Relaxed structures from a DFT study of CCCHCO adsorbed on Si-terminated CoSi2(111)

They can include metastable forms and reference structures, such as a clean host or a free molecule. Learned potentials proposed many of the starting structures, and made any amorphous part.

A slab (C4Co36HOSi72), relaxed in rev-vdW-DF2 with the first 54 atoms held:
114
Lattice="11.3475 0 0 -5.6737 9.8272 0 0 0 27.5" pbc="T T F"
Si 0 2.184 6
Si 3.783 2.184 6
Si 7.565 2.184 6
Si -1.891 5.46 6
Si 1.891 5.46 6
Si 5.674 5.46 6
Si -3.782 8.735 6
Si 0 8.735 6
Si 3.783 8.735 6
Co 1.891 1.092 6.772
Co 5.674 1.092 6.772
Co 9.456 1.092 6.772
Co 0 4.368 6.772
Co 3.783 4.368 6.772
Co 7.565 4.368 6.772
Co -1.891 7.643 6.772
Co 1.891 7.643 6.772
Co 5.674 7.643 6.772
Si 0 0 7.544
Si 3.783 0 7.544
Si 7.565 0 7.544
Si -1.891 3.276 7.544
Si 1.891 3.276 7.544
Si 5.674 3.276 7.544
Si -3.783 6.552 7.544
Si 0 6.552 7.544
Si 3.783 6.552 7.544
Si 1.891 1.092 9.088
Si 5.674 1.092 9.088
Si 9.456 1.092 9.088
Si 0 4.368 9.088
Si 3.783 4.368 9.088
Si 7.565 4.368 9.088
Si -1.891 7.643 9.088
Si 1.891 7.643 9.088
Si 5.674 7.643 9.088
Co 0 0 9.861
Co 3.783 0 9.861
Co 7.565 0 9.861
Co -1.891 3.276 9.861
Co 1.891 3.276 9.861
Co 5.674 3.276 9.861
Co -3.783 6.552 9.861
Co 0 6.552 9.861
Co 3.783 6.552 9.861
Si 0 2.184 10.633
Si 3.783 2.184 10.633
Si 7.565 2.184 10.633
Si -1.891 5.46 10.633
Si 1.891 5.46 10.633
Si 5.674 5.46 10.633
Si -3.782 8.735 10.633
Si 0 8.735 10.633
Si 3.783 8.735 10.633
Si -1.866 3.267 12.197
Si 1.923 3.256 12.196
Si 5.705 3.254 12.188
Si -3.755 6.536 12.183
Si 0.025 6.55 12.196
Si 3.807 6.538 12.184
Si -5.647 9.811 12.194
Si -1.864 9.808 12.191
Si 1.914 9.806 12.19
Co 0.022 2.173 12.944
Co 3.818 2.162 12.947
Co 7.59 2.159 12.933
Co 1.917 5.447 12.931
Co 5.693 5.445 12.92
Co -1.866 5.456 12.946
Co -3.756 8.716 12.942
Co 3.802 8.719 12.933
Co 0.022 8.736 12.956
Si 1.914 1.073 13.699
Si 9.474 1.074 13.719
Si 0.018 4.363 13.714
Si 3.799 4.357 13.703
Si 7.581 4.358 13.684
Si -1.875 7.635 13.742
Si 1.906 7.632 13.721
Si 5.692 7.624 13.695
Si 5.704 1.09 13.764
Si 3.813 2.189 15.244
Si 7.595 2.166 15.242
Si 1.916 5.45 15.241
Si 5.668 5.439 15.223
Si -3.805 8.69 15.247
Si 3.812 8.706 15.236
Si 0.019 2.171 15.259
Si -1.888 5.482 15.271
Si -0.002 8.733 15.254
Co 1.917 1.074 15.996
Co 9.476 1.07 16.033
Co 3.784 4.348 16.018
Co 7.582 4.349 15.968
Co 0.008 4.369 16.021
Co 1.884 7.643 16.034
Co 5.687 7.602 16
Co -1.9 7.666 16.127
Co 5.743 1.135 16.157
Si 3.769 0.035 16.632
Si -1.884 3.272 16.673
Si 1.889 3.269 16.698
Si 5.702 3.362 16.686
Si 0.029 6.525 16.688
Si 3.784 6.54 16.709
Si -5.656 9.803 16.691
Si 1.965 9.785 16.715
Si 7.523 6.466 16.771
C 5.262 0.435 17.849
C -2.204 7.547 18.064
O -3.207 6.701 18.39
C -0.915 9.416 18.65
C -1.63 8.309 19.093
H -1.932 8.158 20.132

A slab (C4Co36HOSi72), relaxed in rev-vdW-DF2 with the first 54 atoms held:
114
Lattice="11.3475 0 0 -5.6737 9.8272 0 0 0 27.5" pbc="T T F"
Si 0 2.184 6
Si 3.783 2.184 6
Si 7.565 2.184 6
Si -1.891 5.46 6
Si 1.891 5.46 6
Si 5.674 5.46 6
Si -3.782 8.735 6
Si 0 8.735 6
Si 3.783 8.735 6
Co 1.891 1.092 6.772
Co 5.674 1.092 6.772
Co 9.456 1.092 6.772
Co 0 4.368 6.772
Co 3.783 4.368 6.772
Co 7.565 4.368 6.772
Co -1.891 7.643 6.772
Co 1.891 7.643 6.772
Co 5.674 7.643 6.772
Si 0 0 7.544
Si 3.783 0 7.544
Si 7.565 0 7.544
Si -1.891 3.276 7.544
Si 1.891 3.276 7.544
Si 5.674 3.276 7.544
Si -3.783 6.552 7.544
Si 0 6.552 7.544
Si 3.783 6.552 7.544
Si 1.891 1.092 9.088
Si 5.674 1.092 9.088
Si 9.456 1.092 9.088
Si 0 4.368 9.088
Si 3.783 4.368 9.088
Si 7.565 4.368 9.088
Si -1.891 7.643 9.088
Si 1.891 7.643 9.088
Si 5.674 7.643 9.088
Co 0 0 9.861
Co 3.783 0 9.861
Co 7.565 0 9.861
Co -1.891 3.276 9.861
Co 1.891 3.276 9.861
Co 5.674 3.276 9.861
Co -3.783 6.552 9.861
Co 0 6.552 9.861
Co 3.783 6.552 9.861
Si 0 2.184 10.633
Si 3.783 2.184 10.633
Si 7.565 2.184 10.633
Si -1.891 5.46 10.633
Si 1.891 5.46 10.633
Si 5.674 5.46 10.633
Si -3.782 8.735 10.633
Si 0 8.735 10.633
Si 3.783 8.735 10.633
Si -1.868 3.258 12.193
Si 1.924 3.259 12.186
Si 5.707 3.256 12.184
Si -3.759 6.537 12.191
Si 0.021 6.54 12.192
Si 3.822 6.54 12.193
Si -5.649 9.814 12.185
Si -1.862 9.808 12.193
Si 1.931 9.824 12.201
Co 0.027 2.174 12.928
Co 3.813 2.163 12.935
Co -1.876 5.445 12.936
Co 5.71 5.433 12.939
Co 1.913 5.452 12.921
Co -3.764 8.724 12.935
Co 0.034 8.728 12.937
Co 7.593 2.182 12.966
Co 3.816 8.724 12.958
Si 1.903 1.078 13.701
Si 5.699 1.087 13.728
Si 9.485 1.083 13.724
Si 0.021 4.358 13.698
Si 3.8 4.354 13.682
Si -1.872 7.638 13.699
Si 1.918 7.637 13.711
Si 5.698 7.621 13.723
Si 7.593 4.357 13.761
Si 3.758 2.149 15.234
Si 0.026 2.196 15.236
Si -1.843 5.437 15.237
Si 1.9 5.447 15.222
Si 5.686 5.396 15.228
Si -3.784 8.747 15.241
Si 7.591 2.196 15.294
Si 3.851 8.713 15.289
Si 0.039 8.757 15.251
Co 1.874 1.063 16.017
Co 5.692 1.119 16.043
Co 9.497 1.076 16.03
Co 3.784 4.336 15.973
Co 0.028 4.377 16.01
Co 1.919 7.639 16.018
Co -1.849 7.658 15.996
Co 7.627 4.383 16.146
Co 5.715 7.549 16.094
Si -3.673 6.593 16.564
Si 3.796 0.007 16.682
Si 7.584 0.001 16.68
Si -1.806 3.243 16.699
Si 1.895 3.256 16.691
Si 3.745 6.497 16.66
Si 0.025 6.557 16.697
Si 0.004 0.004 16.819
Si 5.607 3.243 16.804
C 6.568 4.414 17.89
C 5.828 7.706 18.01
O 5.743 8.985 18.394
C 6.369 5.445 18.612
C 6.118 6.731 19.018
H 6.248 7.067 20.052

A slab (C4Co36HOSi72), relaxed in rev-vdW-DF2 with the first 54 atoms held:
114
Lattice="11.3475 0 0 -5.6737 9.8272 0 0 0 27.5" pbc="T T F"
Si 0 2.184 6
Si 3.783 2.184 6
Si 7.565 2.184 6
Si -1.891 5.46 6
Si 1.891 5.46 6
Si 5.674 5.46 6
Si -3.782 8.735 6
Si 0 8.735 6
Si 3.783 8.735 6
Co 1.891 1.092 6.772
Co 5.674 1.092 6.772
Co 9.456 1.092 6.772
Co 0 4.368 6.772
Co 3.783 4.368 6.772
Co 7.565 4.368 6.772
Co -1.891 7.643 6.772
Co 1.891 7.643 6.772
Co 5.674 7.643 6.772
Si 0 0 7.544
Si 3.783 0 7.544
Si 7.565 0 7.544
Si -1.891 3.276 7.544
Si 1.891 3.276 7.544
Si 5.674 3.276 7.544
Si -3.783 6.552 7.544
Si 0 6.552 7.544
Si 3.783 6.552 7.544
Si 1.891 1.092 9.088
Si 5.674 1.092 9.088
Si 9.456 1.092 9.088
Si 0 4.368 9.088
Si 3.783 4.368 9.088
Si 7.565 4.368 9.088
Si -1.891 7.643 9.088
Si 1.891 7.643 9.088
Si 5.674 7.643 9.088
Co 0 0 9.861
Co 3.783 0 9.861
Co 7.565 0 9.861
Co -1.891 3.276 9.861
Co 1.891 3.276 9.861
Co 5.674 3.276 9.861
Co -3.783 6.552 9.861
Co 0 6.552 9.861
Co 3.783 6.552 9.861
Si 0 2.184 10.633
Si 3.783 2.184 10.633
Si 7.565 2.184 10.633
Si -1.891 5.46 10.633
Si 1.891 5.46 10.633
Si 5.674 5.46 10.633
Si -3.782 8.735 10.633
Si 0 8.735 10.633
Si 3.783 8.735 10.633
Si -1.858 3.267 12.193
Si 1.925 3.261 12.19
Si 5.708 3.262 12.184
Si -3.748 6.519 12.202
Si 0.021 6.535 12.182
Si 3.808 6.524 12.192
Si -5.632 9.815 12.192
Si -1.862 9.812 12.193
Si 1.921 9.807 12.185
Co 0.033 2.178 12.937
Co 3.817 2.175 12.934
Co 7.596 2.168 12.927
Co 1.899 5.441 12.939
Co -3.75 8.711 12.938
Co 0.023 8.72 12.938
Co 3.822 8.72 12.92
Co -1.856 5.44 12.969
Co 5.699 5.438 12.956
Si 1.922 1.079 13.699
Si 5.699 1.091 13.7
Si 9.479 1.079 13.698
Si 7.586 4.349 13.724
Si 3.795 4.36 13.72
Si -1.863 7.626 13.731
Si 1.918 7.635 13.683
Si 5.699 7.624 13.712
Si 0.019 4.348 13.763
Si -0.004 2.152 15.238
Si 3.836 2.182 15.241
Si 7.605 2.154 15.235
Si 1.871 5.479 15.228
Si 3.812 8.733 15.221
Si 0.023 8.775 15.237
Si -1.852 5.432 15.296
Si 5.662 5.412 15.288
Si -3.738 8.69 15.253
Co 1.922 1.048 15.996
Co 5.697 1.122 16.014
Co 9.488 1.062 16.011
Co 7.571 4.34 16.029
Co -1.836 7.613 16.047
Co 5.698 7.621 16.018
Co 1.903 7.657 15.973
Co 0.017 4.304 16.145
Co 3.718 4.378 16.091
Si 1.905 3.161 16.562
Si 7.576 0.004 16.692
Si 9.413 3.216 16.701
Si -3.763 6.532 16.68
Si 3.789 6.611 16.655
Si -5.653 9.801 16.696
Si -1.86 9.812 16.682
Si 5.708 3.273 16.815
Si 0.042 6.626 16.809
C 0.572 5.204 17.892
C 3.794 4.198 18.008
O 4.948 3.639 18.392
C 1.566 4.857 18.61
C 2.805 4.429 19.015
H 3.031 4.149 20.05

A slab (C4Co36HOSi72), relaxed in rev-vdW-DF2 with the first 54 atoms held:
114
Lattice="11.3475 0 0 -5.6737 9.8272 0 0 0 27.5" pbc="T T F"
Si 0 2.184 6
Si 3.783 2.184 6
Si 7.565 2.184 6
Si -1.891 5.46 6
Si 1.891 5.46 6
Si 5.674 5.46 6
Si -3.782 8.735 6
Si 0 8.735 6
Si 3.783 8.735 6
Co 1.891 1.092 6.772
Co 5.674 1.092 6.772
Co 9.456 1.092 6.772
Co 0 4.368 6.772
Co 3.783 4.368 6.772
Co 7.565 4.368 6.772
Co -1.891 7.643 6.772
Co 1.891 7.643 6.772
Co 5.674 7.643 6.772
Si 0 0 7.544
Si 3.783 0 7.544
Si 7.565 0 7.544
Si -1.891 3.276 7.544
Si 1.891 3.276 7.544
Si 5.674 3.276 7.544
Si -3.783 6.552 7.544
Si 0 6.552 7.544
Si 3.783 6.552 7.544
Si 1.891 1.092 9.088
Si 5.674 1.092 9.088
Si 9.456 1.092 9.088
Si 0 4.368 9.088
Si 3.783 4.368 9.088
Si 7.565 4.368 9.088
Si -1.891 7.643 9.088
Si 1.891 7.643 9.088
Si 5.674 7.643 9.088
Co 0 0 9.861
Co 3.783 0 9.861
Co 7.565 0 9.861
Co -1.891 3.276 9.861
Co 1.891 3.276 9.861
Co 5.674 3.276 9.861
Co -3.783 6.552 9.861
Co 0 6.552 9.861
Co 3.783 6.552 9.861
Si 0 2.184 10.633
Si 3.783 2.184 10.633
Si 7.565 2.184 10.633
Si -1.891 5.46 10.633
Si 1.891 5.46 10.633
Si 5.674 5.46 10.633
Si -3.782 8.735 10.633
Si 0 8.735 10.633
Si 3.783 8.735 10.633
Si -1.874 3.262 12.188
Si 1.913 3.267 12.184
Si 5.699 3.267 12.185
Si -3.757 6.54 12.186
Si 0.028 6.538 12.183
Si 3.811 6.543 12.194
Si -5.651 9.809 12.191
Si -1.866 9.798 12.194
Si 1.933 9.777 12.201
Co 7.58 2.144 12.913
Co 0.015 2.179 12.931
Co 3.805 2.175 12.919
Co -1.867 5.452 12.938
Co 1.912 5.455 12.935
Co 5.697 5.46 12.945
Co -3.769 8.715 12.951
Co 0.032 8.707 12.952
Co 3.827 8.702 12.99
Si 1.9 1.082 13.684
Si 5.681 1.067 13.701
Si 9.477 1.074 13.698
Si 7.583 4.34 13.663
Si 0.021 4.368 13.71
Si 3.797 4.36 13.7
Si -1.873 7.635 13.733
Si 1.916 7.625 13.758
Si 5.705 7.625 13.797
Si 7.563 2.135 15.22
Si -0.009 2.22 15.239
Si 3.785 2.186 15.219
Si -1.864 5.438 15.225
Si 1.928 5.429 15.238
Si 5.659 5.443 15.25
Si -3.77 8.729 15.252
Si 0.023 8.674 15.277
Si 3.845 8.683 15.335
Co 7.572 4.294 15.938
Co 1.848 1.093 15.969
Co 5.675 1.051 16.003
Co 9.454 1.071 15.987
Co 3.801 4.349 16.013
Co 0.011 4.4 16.025
Co 1.909 7.598 16.087
Co -1.878 7.66 16.078
Co 5.795 7.629 16.247
Si 3.746 0.114 16.631
Si 7.583 6.363 16.619
Si 5.683 3.232 16.674
Si 1.891 3.263 16.686
Si 9.466 3.251 16.659
Si 3.811 6.515 16.731
Si 1.894 9.816 16.686
Si -0.054 0.105 16.824
Si 0.082 6.511 16.952
C -1.405 7.003 17.887
C -2.733 7.172 18.033
C 6.465 8.259 18.038
O 5.712 9.338 18.451
C -3.688 8.027 18.695
H -3.422 8.611 19.582
